Relaxed surfaces of SnO3Rb5 (C2/m)

Miller indices refer to the conventional cell with roughly a = 6.7 Å, b = 11.5 Å, c = 14.8 Å, beta = 102.1°. A slab's termination, or an adsorbate's site, needn't be the most stable one. Unless it was free, the lattice is the bulk crystal's, which may come from another functional.

A (001) slab (6 O, 10 Rb and 2 Sn atoms), relaxed in r2SCAN+rVV10:
18
Lattice="6.638 0 0 -3.2636 5.7803 0 0 0 25.5233" pbc="T T F"
Rb 5.123 1.459 7.943
Rb 2.026 3.47 7.908
Rb -1.249 5.178 7.943
O 2.667 1.446 9.604
O -0.052 3.034 9.604
O 3.299 5.652 9.572
Sn 0.84 1.439 10.574
Rb 4.117 3.41 11.046
Rb 0.946 5.261 11.046
Rb 2.429 0.519 14.477
Rb -0.742 2.37 14.477
Sn 2.534 4.341 14.949
O 3.427 2.747 15.919
O 0.707 4.334 15.919
O 0.075 0.128 15.951
Rb 4.623 0.602 17.58
Rb 1.349 2.31 17.616
Rb -1.748 4.322 17.58

A (001) slab (6 O, 10 Rb and 2 Sn atoms), relaxed in r2SCAN+rVV10:
18
Lattice="6.638 0 0 -3.2636 5.7803 0 0 0 26.973" pbc="T T F"
Rb 4.215 3.429 7.928
Rb 0.914 5.357 7.928
Sn 0.874 1.498 8.384
O 5.682 1.503 9.348
O 1.801 3.084 9.338
O -1.485 5.687 9.348
Rb 3.062 5.246 11.049
Rb 3.212 1.497 11.053
Rb -0.275 3.533 11.053
Rb 5.165 1.481 15.92
Rb 2.05 3.512 15.924
Rb -1.25 5.225 15.92
O 2.694 1.475 17.625
O -0.04 3.072 17.625
O 3.312 5.674 17.635
Sn 0.864 1.48 18.589
Rb 4.199 3.402 19.045
Rb 0.898 5.329 19.045

A (021) slab (12 O, 20 Rb and 4 Sn atoms), relaxed in r2SCAN+rVV10 with the first 14 atoms held:
36
Lattice="6.6932 0 0 -0.102 15.5359 0 0 0 28.5519" pbc="T T F"
Sn 5.027 1.98 12.398
Rb 4.922 13.295 12.695
O 0.148 2.903 12.764
Rb 3.752 9.726 13.278
Rb 2.675 4.472 13.387
Rb 1.669 0.888 13.938
O 4.097 2.278 14.214
O 5.841 11.143 14.338
Rb 1.575 12.533 14.614
Rb 0.569 8.948 15.165
Rb 6.186 3.695 15.274
O 3.097 10.518 15.788
Rb 5.016 0.126 15.856
Sn 4.911 11.44 16.154
Rb 0.949 12.809 7.784
O 2.682 13.805 9.463
Rb 4.973 15.092 9.479
Rb 4.077 11.5 9.649
O 6.546 12.768 10.337
Rb 1.83 2.045 10.558
Rb 5.911 5.137 11.124
Sn 1.574 13.619 11.141
O 4.008 3.36 11.341
Rb 0.383 10.392 11.626
O 2.526 11.95 11.922
O 0.718 1.47 16.63
Rb 2.862 3.028 16.926
O 5.93 10.06 17.211
Rb 4.027 8.284 17.428
Sn 1.568 15.338 17.411
Rb 1.415 11.375 17.994
O 3.392 0.652 18.215
Rb 5.86 1.921 18.903
Rb 4.863 13.864 19.073
O 0.46 15.151 19.089
Rb 2.296 0.611 20.767

A (011) slab (18 O, 30 Rb and 6 Sn atoms), relaxed in r2SCAN+rVV10 with the first 36 atoms held:
54
Lattice="6.6932 0 0 3.2446 18.4378 0 0 0 34.0257" pbc="T T F"
Rb 7.098 12.394 12.44
Rb 8.269 15.979 12.913
O 4.097 3.391 13.201
Sn 5.027 1.669 13.848
Rb 6.186 5.016 13.901
O 2.495 13.444 13.863
Rb 3.916 11.105 14.021
O 6.841 2.446 14.465
Rb 4.922 14.695 14.53
Rb 1.669 0.178 15.006
O 6.443 12.427 15.071
Rb 2.675 3.768 15.515
Rb 7.098 9.857 15.635
O 4.097 1.429 15.673
Sn 8.257 13.204 15.688
O 2.495 11.482 16.335
Rb 8.26 17.332 16.623
Rb 3.752 8.829 16.929
Rb 6.186 2.479 17.097
Rb 4.922 12.414 17.403
O 3.995 18.264 17.69
Sn 4.925 16.542 18.338
Rb 2.84 1.451 18.391
O 5.841 9.88 18.353
Rb 7.262 7.54 18.51
Rb 8.269 11.131 19.019
O 6.739 17.319 18.955
Rb 8.26 15.051 19.496
O 3.097 8.863 19.56
Rb 6.022 0.203 20.005
Rb 3.752 6.292 20.124
Sn 4.911 9.639 20.177
O 3.995 16.302 20.162
O 5.841 7.917 20.825
Rb 4.914 13.767 21.113
Rb 6.084 17.352 21.586
Rb 4.351 17.135 8.125
Rb 7.431 15.305 9.468
O 6.031 17.535 10.116
Rb 5.108 0.296 10.379
O 3.212 16.221 10.531
Rb 3.777 13.57 10.853
Sn 4.909 16.759 11.603
O 5.87 14.919 11.789
Rb 1.918 2.325 12.067
Rb 8.019 8.983 21.959
O 7.312 14.827 22.237
Sn 8.273 12.987 22.423
Rb 9.405 16.176 23.173
O 3.277 13.525 23.494
Rb 4.83 11.013 23.647
O 7.152 12.211 23.909
Rb 5.751 14.441 24.557
Rb 8.831 12.611 25.9
